Relaxed structures: amorphous Co45Fe23Hf16Nb16

A learned potential made each cell by melting and quenching, and DFT then relaxed it at 0 K.

A cell of the glass, with its volume free (Co44Fe23Hf16Nb16), relaxed in r2SCAN:
99
Lattice="11.1 0 0 0 11.1 0 0 0 11.1" pbc="T T T"
Nb 11.022 8.653 0.145
Co 7.107 3.283 0.315
Nb 2.205 4.503 0.291
Co 9.49 11.005 0.361
Nb 4.555 2.756 0.663
Hf 6.614 6.478 0.827
Co 2.054 7.262 0.92
Co 6.088 9.812 0.868
Fe 11.01 6.025 0.991
Co 9.36 2.394 1.088
Co 4.045 5.897 1.183
Fe 8.838 4.764 1.264
Fe 0.194 0.628 1.474
Hf 7.259 0.986 1.486
Co 4.62 0.38 1.717
Fe 2.011 10.21 1.675
Co 9.073 7.274 1.875
Hf 4.193 8.596 2.027
Co 6.132 4.248 2.147
Co 2.658 1.751 2.159
Hf 0.343 3.291 2.433
Co 1.596 5.635 2.596
Hf 9.117 9.865 2.621
Nb 3.508 4.264 2.99
Nb 0.43 7.849 2.985
Fe 6.964 8.116 3.037
Co 9.839 1.199 3.208
Fe 6.096 10.388 3.227
Nb 8.277 3.225 3.335
Co 10.141 5.463 3.271
Co 7.699 5.866 3.304
Co 5.251 6.359 3.267
Nb 5.352 2.091 3.634
Co 3.77 11.085 3.832
Co 2.305 9.244 3.865
Hf 1.205 0.501 4.041
Co 7.497 0.819 4.339
Nb 3.07 7.003 4.392
Fe 9.22 7.562 4.483
Fe 6.23 4.397 4.599
Co 4.928 8.856 4.62
Co 10.707 9.666 4.562
Fe 2.867 2.537 4.657
Co 10.114 3.247 5.007
Hf 0.976 5.034 4.992
Nb 7.606 9.545 5.291
Fe 3.985 4.929 5.506
Co 5.372 0.215 5.56
Nb 8.885 5.153 5.624
Hf 6.153 6.785 5.62
Co 1.04 8.077 5.661
Hf 9.639 0.712 5.762
Fe 7.434 2.675 5.794
Co 0.787 2.289 5.865
Nb 3.163 9.769 6.212
Nb 4.996 2.699 6.482
Fe 2.822 1.143 6.566
Fe 10.063 9.06 6.664
Co 0.778 10.755 6.663
Co 8.265 7.36 6.814
Co 2.549 3.64 6.865
Co 10.719 6.745 6.895
Co 3.925 7.362 6.944
Fe 5.717 9.26 7
Co 2.037 6.089 7.201
Co 6.915 4.712 7.269
Fe 0.154 4.485 7.47
Hf 7.105 0.632 7.639
Hf 9.083 2.926 7.923
Fe 4.567 5.057 7.857
Co 7.971 9.354 8.017
Co 4.598 0.272 8.064
Nb 0.905 2.013 8.328
Fe 9.154 5.649 8.277
Hf 1.189 8.55 8.284
Fe 2.267 11.009 8.615
Fe 3.951 8.999 8.664
Hf 6.442 7.094 8.78
Hf 10.007 10.76 8.85
Co 6.228 2.976 8.866
Fe 9.682 7.927 8.854
Co 1.979 4.415 8.992
Nb 3.664 2.529 9.096
Fe 6.088 9.907 9.43
Co 0.466 6.403 9.521
Nb 3.254 6.57 9.593
Fe 7.636 4.719 9.796
Co 8.245 1.617 10.061
Co 5.127 4.924 10.248
Co 5.94 1.09 10.283
Co 10.554 1.704 10.328
Hf 10.539 4.145 10.263
Co 2.419 8.885 10.518
Co 0.945 10.856 10.523
Co 9.103 6.492 10.611
Co 4.933 8.112 10.672
Nb 3.761 10.943 10.677
Hf 8.145 9.01 10.868
Fe 1.78 1.94 10.996

A cell of the glass, with its volume free (Co46Fe23Hf16Nb16), relaxed in r2SCAN:
101
Lattice="11.1682 0 0 0 11.1682 0 0 0 11.1682" pbc="T T T"
Co 7.726 10.439 0.073
Hf 0.654 3.708 0.185
Fe 2.66 5.971 0.183
Nb 9.03 6.104 0.152
Hf 3.254 10.203 0.251
Fe 5.251 1.358 0.372
Hf 5.958 5.974 0.717
Fe 7.015 3.586 0.922
Co 10.536 8.029 1.12
Nb 7.95 1.354 1.239
Co 10.926 1.275 1.296
Co 4.544 3.753 1.324
Co 1.942 8.027 1.349
Fe 0.781 10.233 1.298
Co 4.492 8.191 1.43
Co 7.655 8.087 1.47
Hf 2.797 1.545 1.805
Nb 9.513 3.693 1.774
Nb 5.939 10.233 1.842
Fe 2.418 4.146 1.981
Hf 9.246 10.15 2.144
Hf 0.37 6.05 2.326
Co 8.02 5.544 2.484
Co 5.767 2 2.566
Nb 3.714 6.098 2.635
Co 2.906 9.979 2.795
Fe 0.586 3.014 2.878
Co 5.865 4.612 3.164
Fe 6.216 7.117 3.23
Fe 9.649 1.708 3.33
Co 0.125 8.849 3.271
Nb 0.593 0.163 3.615
Co 7.665 3.169 3.638
Fe 4.641 0.234 3.793
Hf 9.042 7.537 3.805
Fe 6.978 9.369 3.901
Nb 4.018 3.116 4.032
Co 4.568 8.629 3.992
Nb 7.332 0.706 4.262
Hf 2.082 7.718 4.399
Hf 9.823 4.507 4.564
Nb 1.846 4.796 4.554
Co 2.708 1.116 4.744
Co 9.576 10.55 4.656
Co 7.328 5.492 4.863
Co 0.946 2.552 5.072
Fe 4.392 6.158 5.077
Co 0.027 6.495 5.09
Fe 2.685 10.037 5.095
Co 6.362 7.562 5.576
Co 5.46 4.213 5.674
Co 5.594 10.227 5.655
Fe 10.837 8.853 5.758
Hf 9.965 1.705 5.907
Co 0.682 11.002 6.216
Nb 5.069 1.526 6.419
Co 8.878 6.952 6.375
Hf 8.12 9.392 6.42
Nb 7.489 3.146 6.505
Co 2.286 6.231 6.61
Nb 4.031 8.371 6.728
Co 7.538 0.65 6.837
Fe 0.47 4.148 6.817
Co 2.053 1.786 6.963
Co 3.306 11.019 6.992
Nb 3.255 3.912 7.065
Co 9.34 4.737 7.124
Co 7.021 5.659 7.167
Co 1.597 8.954 7.207
Fe 4.726 6.066 7.512
Hf 0.004 6.71 7.762
Fe 9.751 0.129 7.886
Co 6.454 7.975 7.927
Fe 5.565 10.339 8.009
Co 5.592 3.752 8.084
Co 10.201 9.064 8.186
Co 9.212 2.413 8.268
Fe 1.108 11.015 8.493
Fe 8.531 7.066 8.741
Nb 0.532 2.355 8.751
Co 2.409 7.165 8.779
Co 3.17 9.761 8.944
Co 7.816 9.911 8.917
Hf 3.723 1.316 9.133
Fe 1.706 4.926 9.081
Hf 7.056 1.296 9.325
Co 10.449 4.62 9.259
Nb 7.935 4.238 9.434
Co 6.304 5.995 9.406
Co 4.017 5.129 9.566
Hf 4.467 7.833 9.902
Hf 0.881 8.9 10.048
Nb 9.956 0.209 10.33
Co 5.494 3.382 10.309
Co 5.503 10.41 10.322
Co 6.933 8.219 10.409
Fe 9.281 8.701 10.489
Co 9.397 2.668 10.738
Co 3.051 3.306 10.68
Fe 0.385 6.421 10.686
Fe 1.352 0.829 10.75

A cell of the glass, with its volume free (Co44Fe23Hf16Nb16), relaxed in r2SCAN:
99
Lattice="11.1031 0 0 0 11.1031 0 0 0 11.1031" pbc="T T T"
Co 1.12 0.235 0.13
Fe 8.219 1.302 0.47
Fe 10.783 9.279 0.557
Hf 6.205 3.017 0.751
Hf 3.527 7.024 0.777
Nb 8.409 4.993 0.852
Nb 10.955 2.945 0.962
Co 5.747 5.65 1.049
Fe 3.989 1.504 1.08
Hf 8.204 9.787 1.314
Co 0.846 5.461 1.481
Hf 3.068 3.91 1.589
Fe 10.138 6.913 1.783
Nb 3.509 10.205 1.763
Co 10.289 0.454 1.85
Co 1.729 1.42 2.036
Co 1.316 7.895 1.972
Fe 5.612 8.719 1.953
Co 8.687 2.623 2.288
Co 0.994 10.165 2.425
Nb 6.159 0.707 2.677
Nb 7.634 7.023 2.704
Co 6.995 4.331 2.905
Fe 10.091 8.99 2.947
Co 4.995 3.161 3.124
Co 0.882 3.774 3.167
Co 2.197 5.96 3.259
Hf 4.83 5.936 3.442
Co 3.51 8.252 3.379
Co 8.634 0.526 3.479
Nb 9.745 4.797 3.49
Fe 3.439 1.329 3.562
Co 7.702 9.43 3.715
Nb 0.047 1.647 3.887
Co 4.877 10.238 4.024
Co 5.852 8.119 4.305
Co 9.65 7.21 4.403
Fe 2.254 10.473 4.357
Hf 1.167 7.983 4.532
Hf 7.798 2.875 4.843
Co 5.325 1.673 4.924
Co 7.381 5.661 4.907
Hf 2.626 3.545 5.01
Co 0.52 5.532 4.971
Hf 10.269 10.231 5.267
Fe 5.252 4.006 5.353
Fe 3.116 6.128 5.6
Nb 7.042 10.878 5.624
Hf 7.808 7.992 5.943
Nb 3.959 8.524 5.946
Co 1.679 1.17 5.968
Nb 10.736 3.173 6.01
Co 9.037 1.185 6.148
Co 5.411 6.361 6.085
Nb 4.019 0.093 6.278
Nb 9.325 5.531 6.562
Co 10.562 7.924 6.662
Fe 1.588 9.88 6.658
Fe 6.363 1.82 7.002
Co 3.944 2.461 7.097
Fe 1.24 5.271 7.14
Co 1.769 7.603 7.179
Co 8.829 9.876 7.311
Fe 10.921 0.734 7.47
Hf 6.397 4.363 7.645
Fe 3.616 4.731 7.579
Co 8.69 3.15 7.674
Fe 1.683 3.008 7.761
Co 6.917 6.781 8.043
Nb 6.229 9.447 8.158
Co 8.865 7.806 8.441
Co 3.307 9.494 8.431
Co 5.096 0.484 8.509
Nb 4.606 6.985 8.489
Nb 2.182 0.701 8.561
Hf 8.314 0.753 8.641
Fe 10.588 4.211 8.557
Fe 10.958 6.627 8.696
Hf 0.082 9.403 8.895
Co 8.665 5.513 9.193
Co 6.625 2.357 9.395
Fe 2.341 7.452 9.364
Fe 11.025 2.115 9.483
Nb 4.197 2.756 9.63
Hf 1.807 4.77 9.924
Co 8.5 9.617 9.914
Co 6.669 4.896 10.071
Co 8.864 3.118 10.198
Co 4.36 5.149 10.196
Co 3.499 0.092 10.388
Co 4.432 8.911 10.484
Fe 10.048 0.245 10.6
Co 2.065 2.249 10.734
Fe 9.407 7.485 10.659
Hf 6.679 7.596 10.654
Co 10.492 5.168 10.756
Hf 5.96 10.978 10.838
Fe 0.696 7.192 10.923
Co 2.044 9.271 10.874

A cell of the glass, with its volume free (Co46Fe23Hf16Nb16), relaxed in r2SCAN:
101
Lattice="11.1652 0 0 0 11.1652 0 0 0 11.1652" pbc="T T T"
Co 8.146 5.089 0.137
Co 5.334 0.145 0.283
Fe 0.16 8.07 0.309
Fe 1.418 10.202 0.386
Hf 2.975 1.333 0.553
Fe 9.039 7.516 0.575
Hf 7.455 9.766 0.587
Co 10.379 5.665 0.828
Co 3.978 6.472 0.789
Co 9.378 0.623 1.023
Nb 4.226 9.236 1.182
Fe 7.285 1.292 1.347
Hf 1.698 5.84 1.275
Co 1.233 3.363 1.527
Co 6.891 3.913 1.527
Hf 6.373 6.87 1.471
Hf 9.531 3.126 1.615
Fe 0.501 1.13 1.936
Nb 4.443 4.138 2.043
Fe 1.916 8.385 2.194
Hf 10.472 9.878 2.309
Nb 5.111 0.559 2.711
Co 10.944 7.341 2.692
Fe 2.272 10.746 2.664
Co 8.283 8.311 2.759
Nb 8.644 5.8 2.878
Co 5.942 9.064 2.884
Fe 4.199 6.819 3.094
Co 2.565 1.986 3.166
Co 10.982 4.987 3.166
Fe 7.157 2.529 3.402
Co 9.528 1.282 3.483
Co 6.259 5.022 3.539
Nb 7.685 10.703 3.612
Co 0.219 2.802 3.742
Fe 3.713 9.162 3.892
Fe 4.628 2.901 4.176
Hf 2.223 4.415 4.171
Fe 0.67 0.638 4.326
Co 2.251 7.011 4.26
Co 9.143 3.566 4.421
Nb 1.117 9.271 4.699
Hf 6.523 7.335 4.806
Nb 9.462 8.36 4.825
Co 0.147 6.526 4.895
Nb 3.253 0.522 5.044
Co 4.421 5.368 5.089
Co 5.867 1.199 5.223
Fe 5.487 9.921 5.214
Co 9.872 10.86 5.278
Co 9.038 5.769 5.372
Co 8.066 1.555 5.58
Co 11.07 4.376 5.7
Hf 6.832 3.981 5.759
Fe 10.394 2.033 5.86
Fe 3.934 7.587 5.856
Co 1.53 2.643 6.141
Co 7.707 10.068 6.1
Nb 4.124 3.171 6.501
Co 1.397 8.091 6.709
Nb 2.243 5.68 6.943
Hf 0.765 0.135 7.042
Fe 8.089 7.956 7.066
Hf 10.465 6.726 7.331
Co 9.984 9.444 7.335
Hf 3.395 9.788 7.264
Co 3.292 1.108 7.393
Co 7.765 5.783 7.39
Fe 5.818 8.577 7.432
Nb 5.893 0.136 7.512
Nb 9.255 3.711 7.513
Nb 8.838 0.68 7.714
Hf 5.208 5.946 7.765
Fe 6.672 2.404 8.147
Co 0.432 4.465 8.063
Co 3.157 7.58 8.438
Fe 10.856 1.984 8.597
Co 7.927 9.666 8.702
Hf 2.267 2.876 8.915
Co 4.738 3.698 8.861
Nb 0.995 8.924 8.955
Fe 7.282 4.401 9.231
Co 1.715 0.349 9.42
Co 4.462 0.986 9.408
Co 9.508 5.635 9.486
Co 9.724 8.162 9.523
Hf 7.292 7.23 9.65
Co 5.73 9.762 9.587
Co 3.048 5.646 9.705
Fe 0.772 6.386 9.669
Co 7.245 0.603 9.869
Fe 3.413 10.016 9.982
Co 8.776 2.385 10.109
Co 4.825 7.682 10.083
Hf 10.121 10.695 10.093
Nb 11.047 3.963 10.405
Fe 5.44 5.263 10.596
Co 2.463 7.918 10.82
Co 0.277 1.589 10.874
Nb 5.84 2.611 10.888
Co 3.251 3.896 11.127
